Relaxed structures from a DFT study of In on B's site at the coherent twin boundary on (111) in BN (F-43m)

They can include metastable forms and reference structures, such as a clean host or a free molecule. Learned potentials proposed many of the starting structures, and made any amorphous part.

A guest at one site (B191InN192), relaxed in r2SCAN:
384
Lattice="7.6573 -4.4209 0 0 8.8419 0 0 0 33.382" pbc="T T T"
N 2.552 -0.32 1.417
N 0.999 2.37 1.417
N 4.106 2.37 1.417
N 6.323 -2.194 1.535
N 0.013 0.007 1.531
N 5.092 0.007 1.531
N 7.614 0.042 1.535
N 6.439 2.227 1.535
N 2.552 4.406 1.531
N 5.148 4.463 1.535
N 1.262 6.573 1.535
N 3.843 6.573 1.535
B 7.583 -2.913 2.04
B 3.836 -0.819 2.04
B 5.179 1.508 2.04
B 1.209 3.731 2.04
B 3.896 3.731 2.04
B 1.269 8.023 2.04
B 5.105 -2.948 2.06
B 6.357 -0.723 2.062
In 2.552 1.473 2.085
B 6.405 3.698 2.062
B 0 5.894 2.06
B 2.552 5.867 2.062
N 5.105 -2.948 3.64
N 1.283 -0.74 3.639
N 3.822 -0.74 3.639
N 6.374 -0.733 3.636
N 0 1.481 3.639
N 5.104 1.481 3.639
N 1.27 3.68 3.639
N 3.835 3.68 3.639
N 6.388 3.688 3.636
N 0 5.894 3.64
N 2.552 5.886 3.636
N 2.552 1.473 3.997
B 6.381 -3.683 4.164
B 5.104 -1.475 4.164
B 7.653 -1.471 4.164
B 6.381 0.738 4.164
B 5.11 2.95 4.164
B 1.275 5.157 4.164
B 3.83 5.157 4.164
B 0.001 7.367 4.164
B 2.552 7.363 4.164
B 1.26 0.727 4.255
B 3.845 0.727 4.255
B 2.552 2.966 4.255
N 5.108 -1.475 5.735
N 7.656 -1.473 5.735
N 6.384 0.735 5.735
N 5.106 2.948 5.735
N 7.654 2.946 5.735
N 1.276 5.161 5.735
N 3.828 5.161 5.735
N 6.378 5.156 5.735
N 2.552 7.367 5.735
N 1.245 0.719 5.794
N 3.86 0.719 5.794
N 2.552 2.983 5.794
B 3.831 -2.21 6.255
B 6.381 -2.213 6.255
B 2.552 -0.01 6.283
B 5.12 -0.009 6.282
B 1.268 2.215 6.283
B 3.837 2.215 6.283
B 6.381 2.208 6.255
B 0.002 4.422 6.255
B 2.552 4.438 6.282
B 5.103 4.422 6.255
B 7.643 4.412 6.282
B 1.274 6.632 6.255
N 3.83 -2.209 7.821
N 6.382 -2.212 7.821
N 2.552 -0.004 7.834
N 5.115 -0.006 7.836
N 1.273 2.212 7.834
N 3.832 2.212 7.834
N 6.38 2.209 7.821
N 0.002 4.421 7.821
N 2.552 4.433 7.836
N 5.103 4.421 7.821
N 7.647 4.415 7.836
N 1.275 6.633 7.821
B 5.105 -2.947 8.345
B 0 5.894 8.345
B 7.653 -2.95 8.353
B 3.833 -0.74 8.353
B 6.386 -0.74 8.352
B 2.552 1.473 8.354
B 5.109 1.471 8.353
B 1.276 3.688 8.353
B 3.829 3.688 8.353
B 6.377 3.681 8.352
B 2.552 5.9 8.352
B 1.272 8.102 8.353
N 5.105 -2.947 9.921
N 7.656 -2.948 9.924
N 3.83 -0.738 9.924
N 6.384 -0.739 9.924
N 2.552 1.473 9.924
N 5.106 1.473 9.924
N 1.276 3.685 9.924
N 3.829 3.685 9.924
N 6.378 3.682 9.924
N 0 5.894 9.921
N 2.552 5.898 9.924
N 1.275 8.104 9.924
B 3.829 -2.21 10.445
B 6.381 -2.211 10.445
B 2.552 -0.001 10.445
B 5.107 -0.001 10.446
B 1.276 2.211 10.445
B 3.829 2.211 10.445
B 6.381 2.21 10.445
B 0.001 4.421 10.445
B 2.552 4.423 10.446
B 5.104 4.421 10.445
B 7.656 4.42 10.446
B 1.276 6.631 10.445
N 3.829 -2.211 12.004
N 6.381 -2.211 12.004
N 0 -0.001 12.004
N 2.552 0 12.004
N 5.105 -0.001 12.004
N 1.276 2.21 12.004
N 3.829 2.21 12.004
N 6.381 2.21 12.004
N 0 4.421 12.004
N 2.552 4.421 12.004
N 5.105 4.421 12.004
N 1.276 6.631 12.004
B 6.381 -3.684 12.523
B 2.552 -1.474 12.523
B 5.105 -1.474 12.523
B 1.276 0.736 12.523
B 3.829 0.736 12.523
B 6.381 0.737 12.523
B 0 2.947 12.523
B 2.552 2.947 12.523
B 5.105 2.947 12.523
B 1.276 5.158 12.523
B 3.829 5.158 12.523
B 0 7.368 12.523
N 6.381 -3.684 14.083
N 2.552 -1.474 14.082
N 5.105 -1.474 14.083
N 1.276 0.737 14.082
N 3.829 0.737 14.082
N 6.381 0.737 14.083
N 0 2.947 14.082
N 2.552 2.947 14.082
N 5.105 2.947 14.082
N 1.276 5.158 14.083
N 3.829 5.158 14.083
N 0 7.368 14.083
B 5.105 -2.948 14.602
B 1.276 -0.737 14.601
B 3.829 -0.737 14.601
B 6.381 -0.737 14.601
B 0 1.473 14.601
B 2.552 1.473 14.601
B 5.105 1.473 14.601
B 1.276 3.684 14.601
B 3.829 3.684 14.601
B 6.381 3.684 14.601
B 0 5.894 14.602
B 2.552 5.894 14.601
N 5.105 -2.948 16.161
N 1.276 -0.737 16.161
N 3.829 -0.737 16.161
N 6.381 -0.737 16.161
N 0 1.473 16.161
N 2.552 1.473 16.161
N 5.105 1.473 16.161
N 1.276 3.684 16.161
N 3.829 3.684 16.161
N 6.381 3.684 16.161
N 0 5.894 16.161
N 2.552 5.894 16.161
B 3.829 -2.211 16.68
B 6.381 -2.211 16.68
B 0 0 16.68
B 2.552 0 16.68
B 5.105 0 16.68
B 1.276 2.21 16.68
B 3.829 2.21 16.68
B 6.381 2.21 16.68
B 0 4.421 16.68
B 2.552 4.421 16.68
B 5.105 4.421 16.68
B 1.276 6.631 16.68
N 3.829 -2.211 18.239
N 6.381 -2.211 18.239
N 0 0 18.239
N 2.552 0 18.239
N 5.105 0 18.239
N 1.276 2.21 18.239
N 3.829 2.21 18.239
N 6.381 2.21 18.239
N 0 4.421 18.239
N 2.552 4.421 18.239
N 5.105 4.421 18.239
N 1.276 6.631 18.239
B 6.381 -3.684 18.758
B 2.552 -1.474 18.758
B 5.105 -1.474 18.758
B 1.276 0.737 18.758
B 3.829 0.737 18.758
B 6.381 0.737 18.758
B 0 2.947 18.758
B 2.552 2.947 18.758
B 5.105 2.947 18.758
B 1.276 5.158 18.758
B 3.829 5.158 18.758
B 0 7.368 18.758
N 6.381 -3.684 20.318
N 2.552 -1.474 20.318
N 5.105 -1.474 20.318
N 1.276 0.737 20.318
N 3.829 0.737 20.318
N 6.381 0.737 20.318
N 0 2.947 20.318
N 2.552 2.947 20.318
N 5.105 2.947 20.318
N 1.276 5.158 20.318
N 3.829 5.158 20.318
N 0 7.368 20.318
B 5.105 -2.947 20.837
B 1.276 -0.737 20.837
B 3.829 -0.737 20.837
B 6.381 -0.737 20.837
B 0 1.473 20.837
B 2.552 1.473 20.837
B 5.105 1.473 20.837
B 1.276 3.684 20.837
B 3.829 3.684 20.837
B 6.381 3.684 20.837
B 0 5.894 20.837
B 2.552 5.894 20.837
N 5.105 -2.947 22.396
N 1.276 -0.737 22.396
N 3.829 -0.737 22.396
N 6.381 -0.737 22.396
N 0 1.474 22.396
N 2.552 1.473 22.396
N 5.105 1.474 22.396
N 1.276 3.684 22.396
N 3.829 3.684 22.396
N 6.381 3.684 22.396
N 0 5.894 22.396
N 2.552 5.894 22.396
B 3.829 -2.211 22.915
B 6.381 -2.211 22.915
B 0 0 22.915
B 2.552 0 22.915
B 5.105 0 22.915
B 1.276 2.21 22.915
B 3.829 2.21 22.915
B 6.381 2.21 22.915
B 0 4.421 22.915
B 2.552 4.421 22.915
B 5.105 4.421 22.915
B 1.276 6.631 22.915
N 3.829 -2.211 24.474
N 6.381 -2.211 24.474
N 0 0 24.474
N 2.552 0 24.474
N 5.105 0 24.474
N 1.276 2.21 24.474
N 3.829 2.21 24.474
N 6.381 2.21 24.474
N 0 4.421 24.474
N 2.552 4.421 24.474
N 5.105 4.421 24.474
N 1.276 6.631 24.474
B 6.381 -3.684 24.998
B 2.552 -1.474 24.998
B 5.105 -1.474 24.998
B 1.276 0.737 24.997
B 3.828 0.737 24.997
B 6.381 0.737 24.998
B 0 2.947 24.998
B 2.552 2.947 24.997
B 5.105 2.947 24.998
B 1.276 5.158 24.998
B 3.829 5.158 24.998
B 0 7.368 24.998
N 6.381 -3.684 26.57
N 2.552 -1.474 26.57
N 5.105 -1.474 26.57
N 1.277 0.737 26.569
N 3.828 0.737 26.569
N 6.381 0.737 26.57
N 0 2.947 26.57
N 2.552 2.947 26.569
N 5.105 2.947 26.57
N 1.276 5.157 26.57
N 3.829 5.157 26.57
N 0 7.368 26.57
B 3.829 -2.211 27.092
B 6.381 -2.211 27.092
B 0.001 0 27.09
B 2.552 0 27.092
B 5.104 0 27.09
B 1.277 2.21 27.092
B 3.828 2.21 27.092
B 6.381 2.21 27.092
B 0 4.421 27.092
B 2.552 4.42 27.09
B 5.105 4.421 27.092
B 1.276 6.631 27.092
N 0.002 0.001 28.647
N 5.103 0.001 28.647
N 2.552 4.418 28.647
N 6.38 -2.21 28.651
N 2.552 0 28.651
N 7.657 0 28.651
N 1.277 2.21 28.651
N 3.828 2.21 28.651
N 6.382 2.211 28.651
N 5.106 4.421 28.651
N 1.276 6.63 28.651
N 3.829 6.63 28.651
B 5.105 -2.947 29.171
B 1.277 -0.737 29.169
B 3.828 -0.737 29.169
B 6.376 -0.734 29.166
B 0 1.474 29.169
B 2.552 1.473 29.173
B 5.104 1.474 29.169
B 1.276 3.683 29.169
B 3.829 3.683 29.169
B 6.386 3.687 29.166
B 0 5.894 29.171
B 2.552 5.888 29.166
N 5.105 -2.947 30.734
N 1.278 -0.739 30.729
N 3.827 -0.739 30.729
N 6.37 -0.731 30.721
N 0 1.476 30.729
N 2.552 1.473 30.737
N 5.105 1.476 30.729
N 1.274 3.683 30.729
N 3.831 3.683 30.729
N 6.392 3.69 30.721
N 0 5.894 30.734
N 2.552 5.882 30.721
B 7.639 -1.464 31.234
B 5.123 2.957 31.234
B 2.552 7.347 31.234
B 6.386 -3.68 31.251
B 5.099 -1.472 31.251
B 1.276 0.737 31.255
B 3.829 0.737 31.255
B 6.377 0.741 31.251
B 2.552 2.947 31.255
B 1.275 5.151 31.251
B 3.83 5.151 31.251
B 0.006 7.37 31.251
N 6.387 -3.675 32.817
N 5.093 -1.473 32.817
N 7.619 -1.452 32.771
N 1.273 0.735 32.823
N 3.832 0.735 32.823
N 6.375 0.746 32.817
N 2.552 2.951 32.823
N 5.143 2.969 32.771
N 1.271 5.147 32.817
N 3.834 5.147 32.817
N 2.552 7.324 32.771
N 0.012 7.369 32.817
B 6.361 -2.2 33.335
B 2.552 -0.074 33.303
B 0.005 0.003 33.344
B 5.1 0.003 33.344
B 7.638 0.012 33.335
B 1.212 2.247 33.303
B 3.893 2.247 33.303
B 6.401 2.221 33.335
B 2.552 4.415 33.344
B 5.124 4.433 33.335
B 1.276 6.608 33.335
B 3.829 6.608 33.335

A guest at one site (B191InN192), relaxed in r2SCAN:
384
Lattice="7.6573 -4.4209 0 0 8.8419 0 0 0 33.382" pbc="T T T"
In 0 0 0.001
N 3.822 -2.206 1.552
N 6.375 -2.214 1.555
N 2.552 0.008 1.555
N 5.105 0 1.556
N 1.283 2.207 1.555
N 3.836 2.215 1.552
N 6.388 2.207 1.555
N 0 4.413 1.552
N 2.553 4.421 1.556
N 5.106 4.429 1.555
N 1.27 6.628 1.555
N 0 0 1.913
B 5.1 -2.944 2.08
B 3.829 -0.735 2.08
B 6.38 -0.737 2.08
B 2.557 1.477 2.08
B 5.106 1.473 2.08
B 1.278 3.684 2.08
B 3.829 3.686 2.08
B 0 5.89 2.08
B 2.551 5.894 2.08
B 1.293 -0.746 2.17
B 0 1.493 2.17
B 6.365 3.675 2.17
N 5.104 -2.946 3.651
N 1.308 -0.754 3.71
N 3.832 -0.738 3.651
N 6.382 -0.733 3.651
N 0 1.51 3.71
N 2.553 1.474 3.651
N 5.102 1.473 3.651
N 1.276 3.688 3.651
N 3.826 3.683 3.651
N 6.35 3.666 3.71
N 0 5.894 3.651
N 2.556 5.893 3.651
B 6.373 -3.679 4.199
B 2.567 -1.482 4.198
B 5.107 -1.472 4.171
B 1.285 0.742 4.199
B 3.829 0.735 4.171
B 6.379 0.738 4.171
B 2.551 2.949 4.171
B 5.09 2.939 4.198
B 0 2.965 4.198
B 1.279 5.159 4.171
B 3.829 5.156 4.171
B 0 7.359 4.199
N 5.107 -1.473 5.737
N 3.828 0.736 5.737
N 6.38 0.739 5.737
N 2.551 2.948 5.737
N 1.277 5.16 5.737
N 3.83 5.157 5.737
N 6.378 -3.682 5.751
N 2.563 -1.479 5.752
N 1.28 0.739 5.751
N 5.095 2.942 5.752
N 0 2.96 5.752
N 0 7.365 5.751
B 3.833 -2.213 6.263
B 6.381 -2.206 6.265
B 0 0 6.266
B 2.557 -0.002 6.265
B 5.105 0 6.257
B 1.277 2.215 6.265
B 3.824 2.208 6.263
B 6.378 2.208 6.265
B 0 4.427 6.264
B 2.553 4.421 6.257
B 5.101 4.419 6.265
B 1.28 6.629 6.265
N 3.832 -2.212 7.823
N 6.381 -2.208 7.823
N 0 0 7.823
N 2.554 0 7.823
N 5.105 0 7.819
N 1.277 2.212 7.823
N 3.826 2.209 7.823
N 6.38 2.21 7.823
N 0 4.425 7.823
N 2.553 4.421 7.819
N 5.104 4.421 7.823
N 1.278 6.631 7.823
B 5.106 -2.947 8.347
B 1.277 -0.737 8.346
B 3.83 -0.737 8.345
B 6.381 -0.735 8.345
B 0 1.475 8.346
B 2.552 1.474 8.347
B 5.104 1.473 8.345
B 1.276 3.686 8.345
B 3.828 3.684 8.345
B 6.38 3.684 8.346
B 0 5.896 8.347
B 2.554 5.894 8.345
N 5.106 -2.947 9.918
N 1.277 -0.737 9.918
N 3.829 -0.737 9.917
N 6.381 -0.736 9.917
N 0 1.474 9.918
N 2.552 1.474 9.918
N 5.105 1.474 9.917
N 1.276 3.685 9.917
N 3.828 3.684 9.917
N 6.381 3.684 9.918
N 0 5.896 9.918
N 2.553 5.895 9.917
B 3.829 -2.21 10.439
B 6.381 -2.21 10.439
B 0 0 10.439
B 2.553 0 10.439
B 5.105 0 10.439
B 1.276 2.211 10.439
B 3.829 2.211 10.439
B 6.381 2.211 10.439
B 0 4.422 10.439
B 2.553 4.421 10.439
B 5.105 4.421 10.439
B 1.277 6.632 10.439
N 3.829 -2.21 11.998
N 6.381 -2.21 11.998
N 0 0 11.998
N 2.553 0 11.998
N 5.105 0 11.998
N 1.276 2.211 11.998
N 3.829 2.211 11.998
N 6.381 2.211 11.998
N 0 4.421 11.998
N 2.553 4.421 11.998
N 5.105 4.421 11.998
N 1.277 6.632 11.998
B 6.381 -3.684 12.517
B 2.553 -1.473 12.517
B 5.105 -1.473 12.517
B 1.276 0.737 12.517
B 3.829 0.737 12.517
B 6.381 0.737 12.517
B 0 2.948 12.517
B 2.553 2.948 12.517
B 5.105 2.948 12.517
B 1.277 5.158 12.517
B 3.829 5.158 12.517
B 0 7.369 12.517
N 6.381 -3.684 14.076
N 2.553 -1.473 14.076
N 5.105 -1.473 14.076
N 1.276 0.737 14.076
N 3.829 0.737 14.076
N 6.381 0.737 14.076
N 0 2.948 14.076
N 2.553 2.948 14.076
N 5.105 2.948 14.076
N 1.276 5.158 14.076
N 3.829 5.158 14.076
N 0 7.369 14.076
B 5.105 -2.947 14.595
B 1.276 -0.736 14.595
B 3.829 -0.736 14.595
B 6.381 -0.736 14.595
B 0 1.474 14.595
B 2.553 1.474 14.595
B 5.105 1.474 14.595
B 1.276 3.685 14.595
B 3.829 3.685 14.595
B 6.381 3.685 14.595
B 0 5.895 14.595
B 2.553 5.895 14.595
N 5.105 -2.947 16.155
N 1.276 -0.736 16.155
N 3.829 -0.736 16.155
N 6.381 -0.736 16.155
N 0 1.474 16.155
N 2.553 1.474 16.155
N 5.105 1.474 16.155
N 1.276 3.685 16.155
N 3.829 3.685 16.155
N 6.381 3.685 16.155
N 0 5.895 16.155
N 2.553 5.895 16.155
B 3.829 -2.21 16.674
B 6.381 -2.21 16.674
B 0 0 16.674
B 2.553 0 16.674
B 5.105 0 16.674
B 1.276 2.211 16.674
B 3.829 2.211 16.674
B 6.381 2.211 16.674
B 0 4.421 16.674
B 2.553 4.421 16.674
B 5.105 4.421 16.674
B 1.276 6.632 16.674
N 3.829 -2.21 18.233
N 6.381 -2.21 18.233
N 0 0 18.233
N 2.553 0 18.233
N 5.105 0 18.233
N 1.276 2.211 18.233
N 3.829 2.211 18.233
N 6.381 2.211 18.233
N 0 4.421 18.233
N 2.553 4.421 18.233
N 5.105 4.421 18.233
N 1.276 6.632 18.233
B 6.381 -3.684 18.752
B 2.553 -1.473 18.752
B 5.105 -1.473 18.752
B 1.276 0.737 18.752
B 3.829 0.737 18.752
B 6.381 0.737 18.752
B 0 2.948 18.752
B 2.553 2.948 18.752
B 5.105 2.948 18.752
B 1.276 5.158 18.752
B 3.829 5.158 18.752
B 0 7.369 18.752
N 6.381 -3.684 20.312
N 2.553 -1.473 20.312
N 5.105 -1.473 20.312
N 1.276 0.737 20.312
N 3.829 0.737 20.312
N 6.381 0.737 20.312
N 0 2.948 20.312
N 2.553 2.948 20.312
N 5.105 2.948 20.312
N 1.276 5.158 20.312
N 3.829 5.158 20.312
N 0 7.369 20.312
B 5.105 -2.947 20.831
B 1.276 -0.736 20.831
B 3.829 -0.736 20.831
B 6.381 -0.736 20.831
B 0 1.474 20.831
B 2.553 1.474 20.831
B 5.105 1.474 20.831
B 1.276 3.685 20.831
B 3.829 3.685 20.831
B 6.381 3.685 20.831
B 0 5.895 20.831
B 2.553 5.895 20.831
N 5.105 -2.947 22.39
N 1.276 -0.736 22.391
N 3.829 -0.736 22.391
N 6.381 -0.737 22.391
N 0 1.474 22.391
N 2.553 1.474 22.39
N 5.105 1.474 22.391
N 1.277 3.684 22.391
N 3.829 3.685 22.391
N 6.381 3.685 22.391
N 0 5.895 22.39
N 2.553 5.895 22.391
B 3.829 -2.21 22.909
B 6.381 -2.21 22.909
B 0 0 22.909
B 2.553 0.001 22.909
B 5.105 0 22.909
B 1.277 2.211 22.909
B 3.829 2.211 22.909
B 6.382 2.211 22.909
B 0 4.421 22.909
B 2.553 4.421 22.909
B 5.105 4.422 22.909
B 1.276 6.632 22.909
N 3.829 -2.21 24.468
N 6.381 -2.21 24.468
N 0 0 24.469
N 2.553 0.001 24.468
N 5.105 0 24.468
N 1.277 2.211 24.468
N 3.829 2.211 24.468
N 6.382 2.211 24.468
N 0 4.421 24.468
N 2.553 4.421 24.468
N 5.105 4.422 24.468
N 1.276 6.632 24.468
B 6.381 -3.684 24.992
B 2.552 -1.473 24.991
B 5.105 -1.473 24.992
B 1.276 0.737 24.992
B 3.829 0.737 24.992
B 6.381 0.737 24.992
B 0 2.947 24.991
B 2.553 2.948 24.992
B 5.106 2.948 24.991
B 1.277 5.158 24.992
B 3.829 5.158 24.992
B 0 7.369 24.992
N 6.382 -3.684 26.565
N 2.55 -1.472 26.561
N 5.104 -1.473 26.565
N 1.276 0.737 26.565
N 3.83 0.738 26.565
N 6.381 0.736 26.565
N 0 2.945 26.561
N 2.554 2.948 26.565
N 5.107 2.949 26.561
N 1.276 5.157 26.565
N 3.828 5.159 26.565
N 0 7.369 26.565
B 3.824 -2.207 27.083
B 6.381 -2.211 27.086
B 0 0 27.089
B 2.552 0.001 27.086
B 5.105 0 27.088
B 1.276 2.21 27.086
B 3.834 2.214 27.083
B 6.382 2.211 27.086
B 0 4.415 27.083
B 2.553 4.421 27.088
B 5.106 4.421 27.086
B 1.276 6.632 27.086
N 3.818 -2.204 28.637
N 6.379 -2.211 28.645
N 2.553 0.003 28.645
N 5.105 0 28.649
N 1.279 2.21 28.645
N 3.84 2.217 28.637
N 6.383 2.209 28.645
N 0 4.409 28.637
N 2.553 4.421 28.649
N 5.105 4.424 28.645
N 1.275 6.63 28.645
N 0 0 28.653
B 5.087 -2.937 29.15
B 2.571 1.484 29.15
B 0 5.874 29.15
B 1.277 -0.736 29.171
B 3.824 -0.732 29.166
B 6.38 -0.743 29.166
B 0 1.474 29.171
B 5.111 1.476 29.166
B 1.278 3.678 29.166
B 3.833 3.689 29.166
B 6.381 3.684 29.171
B 2.547 5.897 29.166
N 5.067 -2.925 30.687
N 1.28 -0.738 30.739
N 3.823 -0.727 30.733
N 6.376 -0.747 30.733
N 0 1.478 30.739
N 2.591 1.496 30.687
N 5.117 1.475 30.733
N 1.282 3.674 30.733
N 3.835 3.694 30.733
N 6.378 3.683 30.739
N 0 5.851 30.687
N 2.541 5.895 30.733
B 6.317 -3.647 31.219
B 1.34 0.774 31.219
B 0 7.295 31.219
B 2.548 -1.47 31.26
B 5.086 -1.461 31.251
B 3.849 0.748 31.251
B 6.381 0.714 31.251
B 0 2.942 31.26
B 2.572 2.96 31.251
B 5.11 2.95 31.26
B 1.277 5.135 31.251
B 3.809 5.169 31.251
N 6.104 -3.524 32.715
N 1.553 0.897 32.715
N 0 7.049 32.715
N 2.54 -1.466 32.829
N 5.062 -1.431 32.833
N 6.367 0.679 32.833
N 3.887 0.754 32.833
N 0 2.933 32.829
N 2.596 2.989 32.833
N 5.118 2.955 32.829
N 1.291 5.1 32.833
N 3.771 5.175 32.833
B 6.314 -2.163 33.338
B 2.627 0.035 33.338
B 6.374 2.129 33.338
B 1.344 2.258 33.338
B 5.031 4.456 33.338
B 1.284 6.55 33.338
B 3.805 -2.196 33.359
B 5.105 0 33.358
B 3.853 2.225 33.359
B 0 4.394 33.359
B 2.553 4.421 33.358
